Relaxed structures from a DFT study of gaseous SiMe3(OCH2CF3); name: trimethyl(2,2,2-trifluoroethoxy)silane

They can include metastable forms and fragments. An ion may have rearranged or come apart. Learned potentials proposed many of the starting structures.

The neutral form of SiMe3(OCH2CF3) (5 C, 3 F, 11 H, 1 O and 1 Si atoms, singlet), relaxed in ωB97X-D3(BJ):
21
pbc="F F F"
Si 0.144 -0.81 0.205
C 0.119 -1.408 -1.558
H 1.143 -1.474 -1.959
H -0.458 -0.73 -2.206
H -0.334 -2.411 -1.62
C 1.134 -1.976 1.267
H 2.175 -2.033 0.913
H 1.15 -1.643 2.317
H 0.709 -2.993 1.236
C -1.591 -0.611 0.866
H -1.597 -0.239 1.903
H -2.096 -1.592 0.866
H -2.194 0.07 0.246
F -0.924 1.817 -1.573
C 0.036 2.531 -0.943
F 1.092 2.596 -1.77
F -0.44 3.783 -0.78
C 0.393 1.925 0.41
O 0.946 0.656 0.283
H -0.529 1.939 1.017
H 1.124 2.603 0.879

The cation of SiMe3(OCH2CF3) (5 C, 3 F, 11 H, 1 O and 1 Si atoms, charge +1, doublet), relaxed in ωB97X-D3(BJ):
21
pbc="F F F"
Si 0.078 -0.707 0.532
C 0.176 -1.274 -1.583
H 1.244 -1.119 -1.775
H -0.521 -0.524 -1.976
H -0.178 -2.309 -1.494
C 1.16 -2.029 1.204
H 2.177 -1.977 0.789
H 1.225 -1.863 2.294
H 0.733 -3.027 1.028
C -1.726 -0.698 0.863
H -1.874 -0.449 1.93
H -2.157 -1.695 0.69
H -2.264 0.042 0.254
F -1.049 1.685 -1.39
C 0.044 2.409 -1.022
F 1.016 2.116 -1.895
F -0.262 3.698 -1.116
C 0.444 2.059 0.408
O 0.85 0.703 0.492
H -0.411 2.269 1.069
H 1.296 2.688 0.697

The neutral form of SiMe2(OCH2CF3) (4 C, 3 F, 8 H, 1 O and 1 Si atoms, doublet), relaxed in ωB97X-D3(BJ):
17
pbc="F F F"
Si 1.2 -0.501 0.332
C 0.219 -0.29 1.916
H 0.866 -0.489 2.785
H -0.642 -0.973 1.973
H -0.159 0.744 1.987
C 2.577 0.753 0.2
H 2.154 1.772 0.225
H 3.136 0.635 -0.74
H 3.281 0.647 1.039
F -1.976 1.157 -2.098
C -2.129 0.178 -1.191
F -2.228 0.76 0.021
F -3.305 -0.436 -1.443
C -0.993 -0.836 -1.244
O 0.232 -0.209 -1.001
H -1.002 -1.283 -2.251
H -1.231 -1.628 -0.512

The cation of SiMe2(OCH2CF3) (4 C, 3 F, 8 H, 1 O and 1 Si atoms, charge +1, singlet), relaxed in ωB97X-D3(BJ):
17
pbc="F F F"
Si 0.146 0.604 0.347
C 1.041 1.693 -0.809
H 0.88 1.412 -1.86
H 0.683 2.727 -0.672
H 2.122 1.682 -0.596
C 0.374 0.741 2.145
H -0.034 -0.133 2.673
H -0.161 1.637 2.503
H 1.439 0.863 2.399
F 0.155 -2.671 -1.579
C -0.38 -1.968 -0.632
F -0.653 -2.689 0.415
F 0.789 -1.076 -0.131
C -1.423 -0.932 -1.036
O -1.354 0.119 -0.101
H -1.208 -0.602 -2.065
H -2.415 -1.406 -1.002

The anion of SiMe2(OCH2CF3) (4 C, 3 F, 8 H, 1 O and 1 Si atoms, charge -1, singlet), relaxed in ωB97X-D3(BJ):
17
pbc="F F F"
Si -0.637 1.139 0.493
C 0.658 2.204 -0.49
H 0.458 2.191 -1.577
H 0.597 3.259 -0.164
H 1.694 1.849 -0.324
C 0.261 1.172 2.2
H -0.237 0.513 2.932
H 0.244 2.198 2.611
H 1.316 0.853 2.108
F -1.066 -3.247 -1.983
C -0.459 -2.621 -0.932
F -0.987 -3.156 0.187
F 0.84 -2.997 -0.972
C -0.651 -1.115 -1.028
O -0.049 -0.478 0.029
H -0.233 -0.825 -2.017
H -1.747 -0.939 -1.073
